Relaxed structures from a DFT study of the reaction Ge-S + H2O → Ge-OH + H-S of one molecule with one Ge-S bond in amorphous GeS2

They can include metastable forms, forms that only their symmetry keeps from distorting, and reference structures, such as a clean host or a free molecule. Many lattices were held, and may come from another functional. Learned potentials proposed many of the starting structures, and made any amorphous part.

A cell of the film with the gas or its products, at a minimum along the reaction's path (34 Ge, 2 H, 1 O and 68 S atoms), relaxed in r2SCAN+rVV10:
105
Lattice="13.929 0.1517 0.3745 0.147 13.489 0.2666 0.3714 0.2651 14.7419" pbc="T T T"
S 8.283 0.383 0.349
Ge 8.781 6.271 0.51
Ge 6.327 1.231 0.693
S 1.375 10.762 0.872
S 12.064 2.138 0.977
S 3.141 2.761 0.982
S 10.064 7.79 1.543
S 4.726 5.739 1.686
Ge 2.686 6.629 1.776
S 13.191 8.334 2.171
S 8.346 4.993 2.305
S 1.108 0.694 2.602
Ge 0.97 9.386 2.563
S 1.314 5.142 2.722
Ge 12.842 1.036 2.75
S 6.037 1.801 2.846
S 11.921 12.58 2.767
S 11.869 5.004 2.912
Ge 10.019 6.22 3.13
S 2.866 8.361 3.16
S 7.124 8.697 3.311
Ge 13.412 6.502 3.404
S 4.786 11.71 3.928
S 8.092 12.247 4.137
S 6.011 7.307 4.343
S 10.798 9.841 4.296
Ge 6.168 13.438 4.291
S 0.549 10.546 4.426
Ge 6.656 10.568 4.412
S 3.165 2.898 4.481
Ge 1.405 1.562 4.636
Ge 12.381 11.381 4.585
S 12.046 1.795 4.723
S 9.643 6.77 5.261
S 13.54 2.99 5.45
S 13.354 7.162 5.537
Ge 11.37 8.145 5.616
S 5.832 0.82 6.077
S 2.102 13.253 6.101
S 5.451 4.601 6.174
H 9.451 11.671 6.23
Ge 3.416 3.724 6.526
Ge 6.074 7.91 6.523
S 12.032 12.521 6.492
S 6.799 10.006 6.587
Ge 3.796 0.394 6.917
S 1.868 5.3 6.859
S 3.952 8.379 7.048
H 8.791 10.57 7.137
O 9.498 11.256 7.115
S 9.587 3.841 7.83
S 11.322 8.651 7.772
Ge 11.422 10.874 7.925
S 7.373 6.837 8.008
S 3.272 2.197 8.142
Ge 2.996 6.737 8.161
S 4.413 11.98 8.206
Ge 6.064 5.048 8.269
S 13.787 10.818 8.937
S 8.453 0.351 9.067
S 12.06 0.747 9.345
Ge 8.55 2.547 9.338
S 12.721 4.446 9.303
S 1.417 7.828 9.321
S 4.331 5.612 9.529
S 6.458 3.275 9.554
Ge 10.559 4.574 9.712
Ge 13.791 12.769 9.697
S 10.494 10.964 9.939
Ge 3.116 11.722 9.99
S 1.609 13.398 10.321
S 1.705 4.44 10.42
S 9.841 6.576 10.355
Ge 2.533 9.364 10.522
Ge 10.394 13.108 10.497
S 4.556 8.57 10.904
S 9.786 3.012 11.12
Ge 13.499 4.549 11.4
S 7.498 9.993 11.612
S 4.473 12.218 11.714
S 3.785 2.141 12.094
Ge 5.352 10.214 12.171
S 12.869 2.588 12.309
S 13.067 6.556 12.277
Ge 2.719 4.082 12.353
Ge 10.845 6.729 12.354
S 1.357 9.87 12.375
S 10.533 13.169 12.651
S 4.337 5.505 12.885
S 10.654 8.856 12.96
Ge 8.241 12.848 13.42
Ge 8.512 9.323 13.511
S 10.197 5.189 13.831
S 1.141 4.32 13.927
S 1.406 0.529 14.061
Ge 3.474 1.43 14.169
Ge 14.059 2.509 14.197
S 7.427 7.495 14.242
Ge 2.65 9.553 14.182
S 4.867 9.882 14.318
S 6.832 3.482 14.382
S 2.154 7.43 14.56
Ge 4.901 4.478 14.796
S 8.604 10.981 14.903
S 5.242 13.516 14.999

A cell of the film after the reaction (34 Ge, 2 H, 1 O and 68 S atoms), relaxed in r2SCAN+rVV10:
105
Lattice="13.929 0.1517 0.3745 0.147 13.489 0.2666 0.3714 0.2651 14.7419" pbc="T T T"
S 8.207 0.461 0.322
Ge 6.25 1.307 0.696
S 11.936 2.075 0.986
S 3.005 2.844 1.032
S 1.349 10.883 0.971
S 9.929 7.667 1.348
S 4.603 5.812 1.782
S 8.252 4.786 1.948
Ge 2.571 6.745 1.864
S 13.109 8.415 2.098
S 0.98 0.744 2.641
Ge 0.841 9.459 2.598
S 11.831 4.991 2.719
Ge 12.702 1.034 2.829
S 5.932 1.908 2.831
Ge 9.867 6.022 2.85
S 1.155 5.319 2.857
S 11.711 12.615 2.859
S 2.748 8.48 3.241
S 7.143 8.912 3.297
Ge 13.18 6.613 3.392
S 10.522 9.773 3.873
S 4.849 11.783 4.167
S 8.133 12.517 4.207
S 5.883 7.658 4.318
Ge 6.165 13.59 4.35
S 3.004 3.083 4.452
S 0.286 10.545 4.47
Ge 6.821 10.759 4.507
Ge 1.304 1.666 4.648
Ge 12.076 11.226 4.571
S 11.939 1.75 4.827
S 9.28 6.51 4.922
Ge 10.771 8.096 5.312
S 13.399 3.012 5.512
S 12.821 7.25 5.53
S 5.789 1.123 6.067
S 5.334 4.805 6.064
S 2.126 13.379 6.091
Ge 3.302 3.953 6.473
Ge 6.185 8.104 6.525
S 7.194 10.086 6.634
S 11.463 12.007 6.585
H 9.351 9.237 6.709
Ge 3.783 0.624 6.913
S 1.874 5.627 6.895
O 10.201 8.77 6.871
S 4.113 8.639 7.191
S 9.653 3.824 7.672
S 7.456 6.827 7.879
S 3.143 2.426 8.092
Ge 6.062 5.104 8.143
Ge 3.131 6.95 8.218
Ge 12.033 10.575 8.212
S 4.496 12.252 8.248
H 11.321 8.032 8.423
S 12.595 8.462 8.514
S 14.192 11.163 8.839
S 8.506 0.306 8.857
Ge 8.56 2.515 9.128
S 12.04 0.831 9.305
S 6.443 3.2 9.258
S 12.73 4.441 9.259
S 4.439 5.721 9.528
S 1.585 7.983 9.471
Ge 10.55 4.56 9.588
Ge 13.925 13.085 9.692
S 10.585 10.894 9.849
Ge 3.225 11.919 10.04
S 9.833 6.589 10.169
S 1.695 4.543 10.437
Ge 10.385 13.058 10.376
S 1.708 13.619 10.42
Ge 2.649 9.557 10.635
S 9.708 3.008 10.965
S 4.633 8.722 11.044
Ge 13.476 4.597 11.366
S 7.54 10.186 11.613
S 4.586 12.412 11.756
S 3.71 2.245 12.151
S 13.032 6.626 12.171
Ge 10.812 6.77 12.184
S 12.826 2.655 12.307
Ge 5.416 10.4 12.261
Ge 2.624 4.173 12.408
S 1.443 10.097 12.45
S 10.443 13.179 12.531
S 10.634 8.877 12.849
S 4.22 5.606 12.959
Ge 8.164 12.864 13.425
Ge 8.521 9.374 13.461
S 10.12 5.163 13.557
S 1.013 4.407 13.961
S 7.359 7.522 14.015
S 1.325 0.604 14.084
Ge 3.383 1.514 14.219
Ge 13.956 2.575 14.242
S 6.669 3.546 14.347
Ge 2.686 9.711 14.281
S 4.906 10.074 14.412
S 2.156 7.586 14.604
Ge 4.773 4.566 14.87
S 8.638 11.003 14.893
Ge 9.036 6.451 14.992
S 5.149 13.596 15.045

A cell of the film after the gas was taken out (34 Ge and 68 S atoms), relaxed in r2SCAN+rVV10:
102
Lattice="13.929 0.1517 0.3745 0.147 13.489 0.2666 0.3714 0.2651 14.7419" pbc="T T T"
S 8.297 0.402 0.299
Ge 8.758 6.234 0.486
Ge 6.339 1.234 0.693
S 1.349 10.773 0.92
S 12.053 2.08 0.979
S 3.128 2.758 0.99
S 10.047 7.743 1.52
S 4.716 5.755 1.716
Ge 2.675 6.649 1.795
S 13.168 8.322 2.147
S 8.32 4.948 2.273
S 1.085 0.678 2.621
Ge 0.918 9.377 2.594
S 1.297 5.137 2.688
Ge 12.814 0.998 2.781
S 6.011 1.804 2.834
S 11.846 12.563 2.794
S 11.861 4.966 2.86
Ge 10 6.163 3.099
S 2.817 8.364 3.208
S 7.202 8.786 3.34
Ge 13.385 6.478 3.366
S 4.884 11.678 4.115
S 10.712 9.743 4.244
S 8.172 12.378 4.176
Ge 6.215 13.464 4.325
S 6.036 7.458 4.391
S 3.134 2.937 4.473
S 0.441 10.534 4.459
Ge 6.844 10.638 4.531
Ge 1.395 1.569 4.647
Ge 12.253 11.305 4.581
S 12.023 1.749 4.757
S 9.62 6.673 5.238
S 13.508 2.964 5.471
S 13.317 7.124 5.5
Ge 11.319 8.079 5.575
S 5.837 0.941 6.075
S 2.136 13.266 6.105
S 5.477 4.644 6.151
Ge 3.434 3.791 6.504
S 11.693 12.342 6.501
Ge 6.235 8.047 6.573
S 7.223 10.02 6.653
S 1.948 5.435 6.813
Ge 3.825 0.457 6.912
S 4.106 8.526 7.13
S 9.607 3.819 7.813
S 11.263 8.549 7.75
S 7.453 6.832 8.023
Ge 11.62 10.716 8.009
S 3.245 2.262 8.121
Ge 3.099 6.84 8.135
Ge 6.092 5.085 8.245
S 4.486 12.051 8.212
S 8.378 0.363 9
S 13.726 10.761 9.025
S 11.986 0.699 9.311
Ge 8.527 2.551 9.309
S 12.739 4.397 9.305
S 1.481 7.864 9.316
S 6.453 3.305 9.535
S 4.37 5.666 9.517
S 10.146 10.932 9.62
Ge 10.576 4.527 9.706
Ge 13.748 12.79 9.7
Ge 3.162 11.73 9.966
S 9.848 6.528 10.344
S 1.596 13.388 10.27
S 1.723 4.479 10.428
Ge 10.284 13.027 10.401
Ge 2.57 9.38 10.555
S 4.577 8.588 10.969
S 9.783 2.956 11.095
Ge 13.516 4.535 11.4
S 7.495 10.018 11.635
S 4.469 12.255 11.718
S 3.775 2.145 12.094
Ge 5.354 10.258 12.212
S 12.892 2.568 12.305
S 13.064 6.543 12.267
Ge 10.841 6.706 12.343
Ge 2.714 4.085 12.365
S 1.378 9.915 12.388
S 10.502 13.009 12.543
S 4.324 5.51 12.911
S 10.648 8.844 12.919
Ge 8.211 12.812 13.414
Ge 8.52 9.315 13.518
S 10.183 5.16 13.807
S 1.126 4.312 13.934
S 1.419 0.518 14.068
Ge 3.482 1.431 14.174
Ge 14.059 2.491 14.212
S 7.418 7.486 14.217
Ge 2.648 9.59 14.219
S 6.816 3.493 14.386
S 4.863 9.952 14.36
S 2.173 7.46 14.566
Ge 4.89 4.488 14.827
S 8.617 10.972 14.912
S 5.252 13.518 14.999

A cell of the film after the reaction (34 Ge, 2 H, 1 O and 68 S atoms), relaxed in r2SCAN+rVV10:
105
Lattice="14.2272 -0.506 -0.2694 -0.4962 14.2241 -0.0402 -0.2698 -0.0432 13.937" pbc="T T T"
H 11.283 12.251 -0.025
Ge 9.95 1.533 0.163
Ge 12.77 3.217 0.192
Ge 2.468 8.882 0.181
Ge 6.897 1.443 0.31
O 10.88 11.578 0.546
S 13.569 1.206 0.792
S 8.433 10.165 0.775
S 4.779 1.531 0.888
S 8.601 6.368 1.038
S -0.112 5.408 1.092
S 11.767 8.766 1.183
Ge 10.978 6.241 1.341
S 10.91 3.32 1.38
S 5.649 8.127 1.506
S 5.396 11.909 1.651
H 9.021 10.754 1.845
S 8.344 1.077 1.861
Ge 7.856 8.186 1.902
S 5.404 4.932 1.987
S -0.338 12.245 2.27
S 2.605 9.457 2.364
Ge 4.791 9.913 2.477
Ge 4.549 2.979 2.58
S 2.349 2.614 2.706
Ge 12.553 10.189 2.782
S 2.107 6.216 3.634
S 11.401 6.377 3.667
Ge 1.173 11.375 3.821
Ge 5.882 12.266 3.784
S 12.023 0.127 3.936
S 13.62 3.418 3.893
S 10.717 10.823 3.891
S 8.249 8.477 4.048
S 8.051 12.654 3.967
Ge 6.224 4.897 4.087
Ge 1.615 4.109 4.179
S 8.418 4.695 4.327
S -0.272 9.629 4.376
S 4.617 13.92 4.51
S 5.552 2.828 4.557
Ge 9.468 6.66 4.614
S 5.282 10.276 4.611
Ge 13.107 1.665 5.176
Ge 11.419 12.499 5.155
S 5.425 6.537 5.378
Ge 3.235 6.143 5.556
S 8.283 1.26 6.049
S 13.358 11.936 6.115
Ge 8.124 13.274 6.099
S 2.564 4.107 6.205
S 0.736 1.32 6.377
S 11.504 2.353 6.549
Ge 4.794 13.47 6.683
S 9.526 7.397 6.753
S 13.031 5.812 6.917
S 2.491 7.787 6.888
S 2.909 12.341 6.919
S 10.067 12.656 6.956
S 6.559 12.221 7.276
S 13.557 13.639 7.255
S 7.082 4.048 7.602
Ge 7.209 1.849 7.891
Ge 12.416 3.885 7.88
S 5.126 1.022 8.029
Ge 11.209 6.58 7.968
S 5.719 8.424 8.223
Ge 3.784 7.472 8.668
S 10.705 4.673 9.066
S 3.893 5.286 9.06
S 0.8 11.011 9.106
Ge 2.663 12.226 9.112
S -0.194 3.267 9.221
S 11.974 8.192 9.334
S 8.584 9.41 9.289
Ge 6.008 4.693 9.455
S 8.493 1.333 9.674
S 2.583 -0.059 10.078
Ge 6.941 8.137 10.056
S 4.586 11.571 10.059
S 2.663 8.357 10.38
S 7.433 6.004 10.577
Ge 10.31 8.948 10.628
S 5.286 2.976 10.709
S 0.337 11.129 11.096
S 13.406 -0.18 11.216
S 0.019 6.182 11.242
Ge 7.076 1.806 11.302
Ge -0.299 3.997 11.3
Ge 4.117 9.768 11.259
Ge 0.565 13.332 11.436
S 11.054 10.788 11.627
S 6.044 8.919 11.942
S 11.931 3.115 11.975
S 9.641 7.901 12.437
S 6.481 0.013 12.465
S 1.369 3.079 12.456
S 7.834 3.021 13.074
Ge 0.275 1.254 13.202
S 3.274 10.536 13.174
Ge 0.52 6.56 13.356
S 1.218 13.821 13.523
S 0.05 8.729 13.623
Ge 10.356 9.94 13.604
S 2.731 6.707 13.767

A cell of the film with the gas or its products, at a minimum along the reaction's path (34 Ge, 2 H, 1 O and 68 S atoms), relaxed in r2SCAN+rVV10:
105
Lattice="13.929 0.1517 0.3745 0.147 13.489 0.2666 0.3714 0.2651 14.7419" pbc="T T T"
S 8.311 0.358 0.392
Ge 8.859 6.229 0.447
Ge 6.38 1.26 0.808
S 11.936 2.126 0.911
S 0.786 10.988 0.904
S 3.171 2.826 1.1
S 10.1 7.77 1.491
S 4.788 5.93 1.717
Ge 2.799 6.979 1.682
S 13.234 8.32 2.04
S 8.451 4.937 2.24
S 0.946 0.978 2.589
S 1.51 5.381 2.577
Ge 0.816 9.519 2.559
S 12.008 4.999 2.741
Ge 12.673 1.179 2.801
S 11.733 12.719 2.865
S 6.036 1.8 2.958
Ge 10.132 6.166 3.045
S 2.854 8.725 3.062
Ge 13.501 6.523 3.293
S 7.308 8.805 3.42
S 4.917 11.616 4.142
S 10.764 9.78 4.193
S 6.066 7.506 4.415
S 8.175 12.423 4.36
Ge 6.18 13.441 4.433
S 3.052 3.054 4.547
S 0.384 10.622 4.459
Ge 1.22 1.818 4.642
Ge 6.897 10.632 4.64
Ge 12.203 11.421 4.603
S 11.896 1.954 4.777
S 9.786 6.657 5.195
S 13.446 7.195 5.418
S 13.352 3.231 5.451
Ge 11.435 8.13 5.519
S 1.761 13.477 6.088
S 5.616 0.856 6.176
S 5.458 4.577 6.237
S 11.61 12.406 6.531
Ge 3.415 3.743 6.633
Ge 6.317 7.997 6.621
S 7.267 9.991 6.75
Ge 3.546 0.368 6.877
S 1.986 5.412 7.034
S 4.203 8.455 7.198
S 11.39 8.595 7.697
S 9.696 3.763 7.797
S 3.67 11.714 7.786
S 7.576 6.719 7.972
Ge 11.732 10.764 8.015
S 3.183 2.154 8.205
Ge 6.158 5.031 8.296
Ge 3.214 6.821 8.287
S 13.892 10.829 8.865
S 8.511 0.313 9.01
Ge 8.623 2.504 9.306
S 12.841 4.347 9.261
S 12.12 0.677 9.401
S 1.596 7.881 9.396
S 6.534 3.219 9.539
Ge 10.678 4.484 9.675
S 4.543 5.702 9.659
S 10.335 10.902 9.705
Ge 13.904 12.777 9.757
Ge 3.283 11.68 9.969
S 9.955 6.492 10.301
Ge 10.409 13.009 10.444
S 1.838 4.46 10.469
S 1.692 13.302 10.479
S 5.296 12.24 10.742
Ge 2.523 9.414 10.756
S 9.878 2.937 11.086
Ge 13.61 4.525 11.352
S 4.48 8.608 11.441
S 7.55 10.008 11.587
S 3.835 2.163 12.203
S 13.178 6.541 12.185
S 0.787 9.644 12.188
Ge 5.381 10.504 12.231
S 12.958 2.602 12.308
Ge 10.963 6.674 12.289
Ge 2.742 4.091 12.45
S 10.565 13.049 12.605
S 10.799 8.823 12.843
S 4.326 5.534 13.024
S 3.485 11.503 13.233
Ge 8.666 9.258 13.36
Ge 8.297 12.844 13.429
S 10.333 5.16 13.797
S 1.15 4.392 14.003
Ge 2.044 10.009 14.022
S 7.552 7.447 14.097
S 1.408 0.642 14.152
O 5.85 10.271 14.229
Ge 3.493 1.498 14.282
Ge 14.041 2.599 14.263
S 2.623 7.877 14.352
S 6.866 3.533 14.519
H 6.781 10.519 14.573
H 5.188 10.802 14.716
S 8.73 10.893 14.845
Ge 4.936 4.55 14.938
S 5.277 13.581 15.095
